Relaxed structures: Cmc21 BaMgF4(010) on Imma Zn2SnO4(001) [spinel (100)]

3 cells of BaMgF4(010) on 2 of Zn2SnO4(001), with [001] along [100]; the film is strained by +3.8% and +1.2% in the plane and −1.6% along its normal. The learned potential PET-MAD placed the film on the substrate, for up to three pairs of terminations. DFT then relaxed up to 6 Å on each side of the interface, with the rest of the substrate held and the rest of the film rigid, and the same atoms of each slab alone.

The interface (18 Ba, 72 F, 18 Mg, 96 O, 24 Sn and 48 Zn atoms), relaxed in r2SCAN+rVV10:
276
Lattice="5.9844 0 0 0 12.4719 0 0 0 60.48" pbc="T T F"
Zn 2.978 4.676 7.322
Zn 2.978 10.912 7.322
O 5.98 0.123 7.571
O 5.983 2.992 7.572
O 5.98 6.359 7.571
O 5.983 9.228 7.572
Zn 1.309 1.557 7.713
Zn 4.669 1.558 7.707
Zn 1.309 7.793 7.713
Zn 4.669 7.794 7.707
O 2.989 0.202 7.761
O 2.989 2.913 7.759
O 2.989 6.438 7.761
O 2.989 9.149 7.759
Zn 5.981 4.676 8.437
Zn 5.981 10.912 8.437
O 1.63 4.675 9.796
O 4.353 4.677 9.799
O 1.63 10.911 9.796
O 4.353 10.913 9.799
Sn 2.992 0.018 9.87
O 1.607 1.558 9.872
O 4.376 1.558 9.873
Sn 2.992 3.098 9.869
Sn 2.992 6.254 9.87
O 1.607 7.794 9.872
O 4.376 7.794 9.873
Sn 2.992 9.334 9.869
Zn 0.001 1.558 11.071
Zn 0.001 7.794 11.071
O 2.992 3.232 11.903
O 2.992 6.123 11.903
O 2.992 9.468 11.903
O 2.992 12.359 11.903
Zn 1.496 4.677 11.997
Zn 4.488 4.677 11.997
Zn 1.496 10.913 11.997
Zn 4.488 10.913 11.997
O 0 3.224 12.124
O 0 6.13 12.124
O 0 9.46 12.124
O 0 12.366 12.124
Zn 2.992 1.559 12.94
Zn 2.992 7.795 12.94
Sn 0 0 14.162
O 1.399 1.559 14.168
O 4.585 1.559 14.168
Sn 0 3.118 14.162
O 1.399 4.677 14.156
O 4.585 4.677 14.156
Sn 0 6.236 14.162
O 1.399 7.795 14.168
O 4.585 7.795 14.168
Sn 0 9.354 14.162
O 1.399 10.913 14.156
O 4.585 10.913 14.156
Zn 2.992 4.677 15.384
Zn 2.992 10.913 15.384
O 0 0.106 16.2
O 0 3.013 16.2
O 0 6.341 16.2
O 0 9.248 16.2
Zn 1.496 1.559 16.327
Zn 4.488 1.559 16.327
Zn 1.496 7.795 16.327
Zn 4.488 7.795 16.327
O 2.992 0.106 16.454
O 2.992 3.013 16.454
O 2.992 6.341 16.454
O 2.992 9.248 16.454
Zn 0 4.677 17.27
Zn 0 10.913 17.27
Sn 2.992 0 18.492
O 1.593 1.559 18.486
O 4.391 1.559 18.486
Sn 2.992 3.118 18.492
O 1.593 4.677 18.498
O 4.391 4.677 18.498
Sn 2.992 6.236 18.492
O 1.593 7.795 18.486
O 4.391 7.795 18.486
Sn 2.992 9.354 18.492
O 1.593 10.913 18.498
O 4.391 10.913 18.498
Zn 0 1.559 19.714
Zn 0 7.795 19.714
O 2.992 3.224 20.53
O 2.992 6.13 20.53
O 2.992 9.46 20.53
O 2.992 12.366 20.53
Zn 1.496 4.677 20.657
Zn 4.488 4.677 20.657
Zn 1.496 10.913 20.657
Zn 4.488 10.913 20.657
O 0 3.224 20.784
O 0 6.13 20.784
O 0 9.46 20.784
O 0 12.366 20.784
Zn 2.992 1.559 21.6
Zn 2.992 7.795 21.6
Sn 0 0 22.822
O 1.399 1.559 22.827
O 4.585 1.559 22.827
Sn 0 3.118 22.822
O 1.399 4.677 22.816
O 4.585 4.677 22.816
Sn 0 6.236 22.822
O 1.399 7.795 22.827
O 4.585 7.795 22.827
Sn 0 9.354 22.822
O 1.399 10.913 22.816
O 4.585 10.913 22.816
Zn 2.992 4.677 24.044
Zn 2.992 10.913 24.044
O 0 0.106 24.86
O 0 3.013 24.86
O 0 6.341 24.86
O 0 9.248 24.86
Zn 1.496 1.559 24.987
Zn 4.488 1.559 24.987
Zn 1.496 7.795 24.987
Zn 4.488 7.795 24.987
O 2.992 0.106 25.113
O 2.992 3.013 25.113
O 2.992 6.341 25.113
O 2.992 9.248 25.113
Zn 0 4.677 25.93
Zn 0 10.913 25.93
O 1.62 1.578 27.117
O 4.369 1.576 27.12
Sn 2.995 3.149 27.142
O 1.593 7.785 27.142
O 4.394 7.787 27.141
Sn 2.993 9.334 27.14
O 1.608 10.896 27.139
O 4.379 10.897 27.142
Sn 2.993 12.468 27.137
O 1.591 4.69 27.175
O 4.396 4.689 27.176
Sn 2.996 6.235 27.166
Zn 0.004 1.64 28.251
Zn 0.001 7.769 28.371
O 2.994 3.252 29.184
O 2.99 6.153 29.22
O 2.993 9.422 29.189
O 0.014 12.357 29.16
O 2.993 12.356 29.171
Zn 1.517 10.85 29.264
Zn 4.474 10.853 29.266
O 0.007 3.216 29.418
Zn 1.504 4.712 29.39
Zn 4.47 4.697 29.414
O 0.006 9.447 29.42
O 5.968 6.147 29.481
Zn 3.013 1.587 30.158
Zn 2.99 7.79 30.363
Sn 0.018 0.046 31.12
O 1.405 1.498 31.433
O 4.611 1.503 31.422
Sn 0.047 3.099 31.45
O 1.34 11.005 31.45
O 4.652 11.012 31.391
Sn 0.012 6.254 31.525
Sn 0.011 9.386 31.46
O 4.66 4.632 31.574
O 1.346 4.668 31.552
O 1.352 7.837 31.572
O 4.608 7.845 31.596
Ba 3.064 12.281 33.211
F 5.784 2.693 33.472
F 5.694 9.718 33.493
F 5.621 6.243 33.596
F 2.369 2.068 34.111
F 2.288 6.258 34.087
F 2.286 10.092 34.105
Ba 3.691 4.169 34.24
Ba 3.836 8.191 34.572
F 0.688 12.383 34.708
Mg 0.708 2.046 35.115
Mg 0.666 10.316 35.135
Mg 0.738 6.168 35.232
F 0.825 4.15 35.428
F 0.579 8.205 35.538
F 4.901 2.047 35.92
F 4.854 10.406 35.925
F 4.851 6.07 35.993
F 1.815 1.888 36.714
F 1.95 6.209 36.732
F 1.831 10.445 36.702
F 3.611 4.055 37.408
F 3.668 8.283 37.359
Mg 3.746 1.962 37.517
Mg 3.743 10.424 37.544
Mg 3.745 6.121 37.598
F 3.687 12.423 37.579
Ba 0.989 4.06 38.402
Ba 0.997 8.273 38.419
Ba 0.997 12.418 38.475
F 5.311 2.014 38.721
F 5.311 6.171 38.721
F 5.311 10.329 38.721
F 2.564 2.017 39.127
F 2.564 6.174 39.127
F 2.564 10.332 39.127
F 5.558 4.092 40.605
F 5.558 8.249 40.605
F 5.558 12.406 40.605
F 2.321 4.092 41.012
F 2.321 8.249 41.012
F 2.321 12.406 41.012
Ba 3.971 2.014 41.323
Ba 3.971 6.171 41.323
Ba 3.971 10.329 41.323
Mg 0.753 4.093 42.154
Mg 0.753 8.25 42.154
Mg 0.753 12.407 42.154
F 0.678 2.014 42.301
F 0.678 6.171 42.301
F 0.678 10.329 42.301
F 4.917 4.095 43.041
F 4.917 8.253 43.041
F 4.917 12.41 43.041
F 1.925 4.094 43.7
F 1.925 8.251 43.7
F 1.925 12.408 43.7
F 3.67 2.016 44.437
F 3.67 6.173 44.437
F 3.67 10.331 44.437
Mg 3.744 4.095 44.587
Mg 3.744 8.253 44.587
Mg 3.744 12.41 44.587
Ba 0.978 2.017 45.416
Ba 0.978 6.174 45.416
Ba 0.978 10.331 45.416
F 5.311 4.093 45.73
F 5.311 8.25 45.73
F 5.311 12.407 45.73
F 2.564 4.096 46.136
F 2.564 8.253 46.136
F 2.564 12.41 46.136
F 5.558 2.013 47.614
F 5.558 6.17 47.614
F 5.558 10.328 47.614
F 2.321 2.013 48.021
F 2.321 6.17 48.021
F 2.321 10.328 48.021
Ba 3.971 4.093 48.332
Ba 3.971 8.25 48.332
Ba 3.971 12.407 48.332
Mg 0.754 2.012 49.169
Mg 0.754 6.17 49.169
Mg 0.754 10.327 49.169
F 0.68 4.091 49.342
F 0.68 8.248 49.342
F 0.68 12.406 49.342
F 4.921 2.014 50.078
F 4.921 6.171 50.078
F 4.921 10.329 50.078
F 1.986 2.011 50.676
F 1.986 6.169 50.676
F 1.986 10.326 50.676
F 3.708 4.093 51.528
F 3.708 8.25 51.528
F 3.708 12.407 51.528
Mg 3.802 2.014 51.726
Mg 3.802 6.172 51.726
Mg 3.802 10.329 51.726
Ba 1.038 4.094 52.296
Ba 1.038 8.251 52.296
Ba 1.038 12.409 52.296
F 5.472 2.014 52.707
F 5.472 6.172 52.707
F 5.472 10.329 52.707
F 2.479 2.017 53.157
F 2.479 6.174 53.157
F 2.479 10.331 53.157

The strained slab of Cmc21 BaMgF4(010) alone (18 Ba, 72 F and 18 Mg atoms), relaxed in r2SCAN+rVV10:
108
Lattice="5.9844 0 0 0 12.4719 0 0 0 33.6" pbc="T T F"
F 1.616 3.551 7.013
F 1.616 7.709 7.013
F 1.616 11.866 7.013
F 4.611 3.549 7.457
F 4.611 7.707 7.457
F 4.611 11.864 7.457
Ba 0.174 1.471 7.876
Ba 0.174 5.628 7.876
Ba 0.174 9.786 7.876
Mg 2.943 3.549 8.439
Mg 2.943 7.706 8.439
Mg 2.943 11.864 8.439
F 2.85 1.47 8.641
F 2.85 5.627 8.641
F 2.85 9.784 8.641
F 1.132 3.546 9.497
F 1.132 7.704 9.497
F 1.132 11.861 9.497
F 4.066 3.549 10.085
F 4.066 7.706 10.085
F 4.066 11.864 10.085
F 5.807 1.469 10.823
F 5.807 5.626 10.823
F 5.807 9.784 10.823
Mg 5.88 3.547 11.004
Mg 5.88 7.705 11.004
Mg 5.88 11.862 11.004
Ba 3.106 1.469 11.814
Ba 3.106 5.627 11.814
Ba 3.106 9.784 11.814
F 1.462 3.547 12.151
F 1.462 7.704 12.151
F 1.462 11.861 12.151
F 4.699 3.55 12.556
F 4.699 7.707 12.556
F 4.699 11.864 12.556
F 1.709 1.467 14.035
F 1.709 5.625 14.035
F 1.709 9.782 14.035
F 4.456 1.467 14.442
F 4.456 5.624 14.442
F 4.456 9.782 14.442
Ba 0.121 3.547 14.753
Ba 0.121 7.704 14.753
Ba 0.121 11.861 14.753
Mg 2.888 1.468 15.584
Mg 2.888 5.625 15.584
Mg 2.888 9.783 15.584
F 2.813 3.547 15.731
F 2.813 7.704 15.731
F 2.813 11.861 15.731
F 1.068 1.471 16.47
F 1.068 5.628 16.47
F 1.068 9.785 16.47
F 4.06 1.469 17.13
F 4.06 5.627 17.13
F 4.06 9.784 17.13
F 5.805 3.549 17.867
F 5.805 7.706 17.867
F 5.805 11.863 17.867
Mg 5.88 1.471 18.017
Mg 5.88 5.628 18.017
Mg 5.88 9.785 18.017
Ba 3.113 3.55 18.846
Ba 3.113 7.707 18.846
Ba 3.113 11.864 18.846
F 1.462 1.468 19.16
F 1.462 5.625 19.16
F 1.462 9.783 19.16
F 4.699 1.471 19.565
F 4.699 5.628 19.565
F 4.699 9.786 19.565
F 1.709 3.546 21.044
F 1.709 7.703 21.044
F 1.709 11.861 21.044
F 4.456 3.546 21.451
F 4.456 7.703 21.451
F 4.456 11.86 21.451
Ba 0.121 1.468 21.762
Ba 0.121 5.625 21.762
Ba 0.121 9.783 21.762
Mg 2.889 3.545 22.599
Mg 2.889 7.702 22.599
Mg 2.889 11.86 22.599
F 2.816 1.466 22.772
F 2.816 5.624 22.772
F 2.816 9.781 22.772
F 1.071 3.547 23.508
F 1.071 7.704 23.508
F 1.071 11.861 23.508
F 4.122 3.544 24.106
F 4.122 7.701 24.106
F 4.122 11.859 24.106
F 5.843 1.468 24.958
F 5.843 5.625 24.958
F 5.843 9.783 24.958
Mg 5.938 3.547 25.155
Mg 5.938 7.704 25.155
Mg 5.938 11.862 25.155
Ba 3.173 1.469 25.725
Ba 3.173 5.627 25.725
Ba 3.173 9.784 25.725
F 1.623 3.547 26.136
F 1.623 7.705 26.136
F 1.623 11.862 26.136
F 4.614 3.549 26.587
F 4.614 7.707 26.587
F 4.614 11.864 26.587

The interface (18 Ba, 72 F, 18 Mg, 96 O, 24 Sn and 48 Zn atoms), relaxed in r2SCAN+rVV10:
276
Lattice="5.9844 0 0 0 12.4719 0 0 0 60.48" pbc="T T F"
O 1.336 4.676 7.443
O 4.644 4.676 7.44
O 1.336 10.912 7.443
O 4.644 10.912 7.44
O 1.316 1.557 7.506
O 4.663 1.557 7.505
O 1.316 7.793 7.506
O 4.663 7.793 7.505
Sn 5.982 3.121 7.652
Sn 5.983 6.23 7.652
Sn 5.982 9.357 7.652
Sn 5.983 12.466 7.652
Zn 2.992 4.674 8.62
Zn 2.992 10.91 8.62
Zn 4.455 1.558 9.647
Zn 4.455 7.794 9.647
O 5.979 0.104 9.659
Zn 1.52 1.557 9.652
O 5.981 3.012 9.659
O 5.979 6.34 9.659
Zn 1.52 7.793 9.652
O 5.981 9.248 9.659
O 2.989 0.082 9.773
O 2.988 3.032 9.774
O 2.989 6.318 9.773
O 2.988 9.268 9.774
Zn -0.001 4.676 10.685
Zn -0.001 10.912 10.685
Sn 2.992 -0.001 11.824
O 1.601 1.558 11.819
O 4.383 1.558 11.821
Sn 2.993 3.117 11.824
Sn 2.992 6.235 11.824
O 1.601 7.794 11.819
O 4.383 7.794 11.821
Sn 2.993 9.353 11.824
O 1.602 4.675 11.865
O 4.38 4.677 11.865
O 1.602 10.911 11.865
O 4.38 10.912 11.865
Zn 0 1.559 13.048
Zn 0 7.795 13.048
O 2.992 3.224 13.864
O 2.992 6.13 13.864
O 2.992 9.46 13.864
O 2.992 12.366 13.864
Zn 1.496 4.677 13.991
Zn 4.488 4.677 13.991
Zn 1.496 10.913 13.991
Zn 4.488 10.913 13.991
O 0 3.224 14.118
O 0 6.13 14.118
O 0 9.46 14.118
O 0 12.366 14.118
Zn 2.992 1.559 14.934
Zn 2.992 7.795 14.934
Sn 0 0 16.156
O 1.399 1.559 16.162
O 4.585 1.559 16.162
Sn 0 3.118 16.156
O 1.399 4.677 16.15
O 4.585 4.677 16.15
Sn 0 6.236 16.156
O 1.399 7.795 16.162
O 4.585 7.795 16.162
Sn 0 9.354 16.156
O 1.399 10.913 16.15
O 4.585 10.913 16.15
Zn 2.992 4.677 17.378
Zn 2.992 10.913 17.378
O 0 0.106 18.194
O 0 3.013 18.194
O 0 6.341 18.194
O 0 9.248 18.194
Zn 1.496 1.559 18.321
Zn 4.488 1.559 18.321
Zn 1.496 7.795 18.321
Zn 4.488 7.795 18.321
O 2.992 0.106 18.448
O 2.992 3.013 18.448
O 2.992 6.341 18.448
O 2.992 9.248 18.448
Zn 0 4.677 19.264
Zn 0 10.913 19.264
Sn 2.992 0 20.486
O 1.593 1.559 20.48
O 4.391 1.559 20.48
Sn 2.992 3.118 20.486
O 1.593 4.677 20.492
O 4.391 4.677 20.492
Sn 2.992 6.236 20.486
O 1.593 7.795 20.48
O 4.391 7.795 20.48
Sn 2.992 9.354 20.486
O 1.593 10.913 20.492
O 4.391 10.913 20.492
Zn 0 1.559 21.708
Zn 0 7.795 21.708
O 2.992 3.224 22.524
O 2.992 6.13 22.524
O 2.992 9.46 22.524
O 2.992 12.366 22.524
Zn 1.496 4.677 22.651
Zn 4.488 4.677 22.651
Zn 1.496 10.913 22.651
Zn 4.488 10.913 22.651
O 0 3.224 22.778
O 0 6.13 22.778
O 0 9.46 22.778
O 0 12.366 22.778
Zn 2.992 1.559 23.594
Zn 2.992 7.795 23.594
Sn 0 0 24.816
O 1.399 1.559 24.821
O 4.585 1.559 24.821
Sn 0 3.118 24.816
O 1.399 4.677 24.81
O 4.585 4.677 24.81
Sn 0 6.236 24.816
O 1.399 7.795 24.821
O 4.585 7.795 24.821
Sn 0 9.354 24.816
O 1.399 10.913 24.81
O 4.585 10.913 24.81
Zn 2.992 4.677 26.038
Zn 2.992 10.913 26.038
O 0.002 0.094 26.848
O 5.982 3.015 26.846
Zn 1.504 1.536 26.928
O 0.007 6.361 26.852
O 0.013 9.235 26.855
Zn 4.496 1.559 26.97
O 2.983 3.011 27.04
Zn 1.51 7.791 27.005
Zn 4.501 7.803 27.013
O 3.004 0.096 27.066
O 3.011 6.352 27.139
O 2.995 9.234 27.146
Zn 5.979 4.695 27.9
Zn 0.026 10.893 27.924
O 1.602 1.54 29.024
Sn 2.921 3.162 29.048
O 4.332 1.58 29.09
O 1.575 4.729 29.114
O 4.393 4.654 29.136
O 4.41 10.9 29.12
Sn 3 12.44 29.093
Sn 3.019 6.238 29.184
Sn 3.008 9.355 29.192
O 1.612 10.905 29.156
O 1.623 7.787 29.282
O 4.412 7.792 29.254
Zn 0.097 1.409 30.218
Zn 0.037 7.755 30.666
O 2.789 3.267 31.065
O 3.102 12.421 31.132
Zn 4.7 4.532 31.225
O 3.119 6.068 31.242
O 3.039 9.582 31.246
Zn 4.686 10.946 31.261
Zn 1.446 10.964 31.398
O 0.049 12.373 31.413
Zn 3.779 1.671 31.548
Zn 1.562 4.744 31.453
O 5.429 2.706 31.552
O 0.051 5.923 31.619
O 0.016 9.461 31.641
Zn 3.095 7.829 31.99
F 1.628 3.896 33.415
F 1.729 11.502 33.441
F 1.706 7.703 33.459
Ba 0.257 1.421 33.706
F 4.288 7.718 33.703
F 4.486 3.632 33.934
F 4.537 11.815 33.902
Ba 0.024 9.733 34.294
Ba 5.951 5.675 34.364
F 2.772 1.477 34.76
Mg 2.854 3.57 34.937
Mg 2.903 11.845 34.938
Mg 2.845 7.704 35.06
F 2.811 5.673 35.238
F 2.85 9.73 35.258
F 1.063 3.486 35.863
F 1.049 7.71 35.914
F 1.095 11.924 35.871
F 4.163 7.682 36.475
F 3.981 3.498 36.563
F 4.012 11.924 36.554
F 5.795 5.601 37.277
F 5.788 9.804 37.283
F 5.789 1.468 37.405
Mg 5.872 3.486 37.42
Mg 5.882 11.917 37.417
Mg 5.885 7.713 37.477
Ba 3.111 1.468 38.297
Ba 3.12 5.592 38.28
Ba 3.121 9.817 38.274
F 1.46 3.546 38.591
F 1.46 7.703 38.591
F 1.46 11.86 38.591
F 4.697 3.549 38.997
F 4.697 7.706 38.997
F 4.697 11.863 38.997
F 1.707 1.466 40.475
F 1.707 5.623 40.475
F 1.707 9.781 40.475
F 4.454 1.466 40.882
F 4.454 5.623 40.882
F 4.454 9.78 40.882
Ba 0.12 3.546 41.193
Ba 0.12 7.703 41.193
Ba 0.12 11.86 41.193
Mg 2.886 1.467 42.024
Mg 2.886 5.624 42.024
Mg 2.886 9.781 42.024
F 2.811 3.546 42.171
F 2.811 7.703 42.171
F 2.811 11.86 42.171
F 1.066 1.47 42.911
F 1.066 5.627 42.911
F 1.066 9.784 42.911
F 4.058 1.468 43.57
F 4.058 5.625 43.57
F 4.058 9.783 43.57
F 5.803 3.547 44.308
F 5.803 7.705 44.308
F 5.803 11.862 44.308
Mg 5.878 1.47 44.457
Mg 5.878 5.627 44.457
Mg 5.878 9.784 44.457
Ba 3.111 3.548 45.286
Ba 3.111 7.706 45.286
Ba 3.111 11.863 45.286
F 1.46 1.467 45.6
F 1.46 5.624 45.6
F 1.46 9.782 45.6
F 4.697 1.47 46.006
F 4.697 5.627 46.006
F 4.697 9.784 46.006
F 1.707 3.545 47.484
F 1.707 7.702 47.484
F 1.707 11.859 47.484
F 4.454 3.545 47.891
F 4.454 7.702 47.891
F 4.454 11.859 47.891
Ba 0.12 1.467 48.202
Ba 0.12 5.624 48.202
Ba 0.12 9.781 48.202
Mg 2.887 3.544 49.04
Mg 2.887 7.701 49.04
Mg 2.887 11.859 49.04
F 2.814 1.465 49.212
F 2.814 5.623 49.212
F 2.814 9.78 49.212
F 1.069 3.546 49.948
F 1.069 7.703 49.948
F 1.069 11.86 49.948
F 4.12 3.543 50.546
F 4.12 7.7 50.546
F 4.12 11.858 50.546
F 5.841 1.467 51.398
F 5.841 5.624 51.398
F 5.841 9.781 51.398
Mg 5.936 3.546 51.596
Mg 5.936 7.703 51.596
Mg 5.936 11.861 51.596
Ba 3.171 1.468 52.166
Ba 3.171 5.625 52.166
Ba 3.171 9.783 52.166
F 1.621 3.546 52.577
F 1.621 7.703 52.577
F 1.621 11.861 52.577
F 4.612 3.548 53.027
F 4.612 7.705 53.027
F 4.612 11.863 53.027
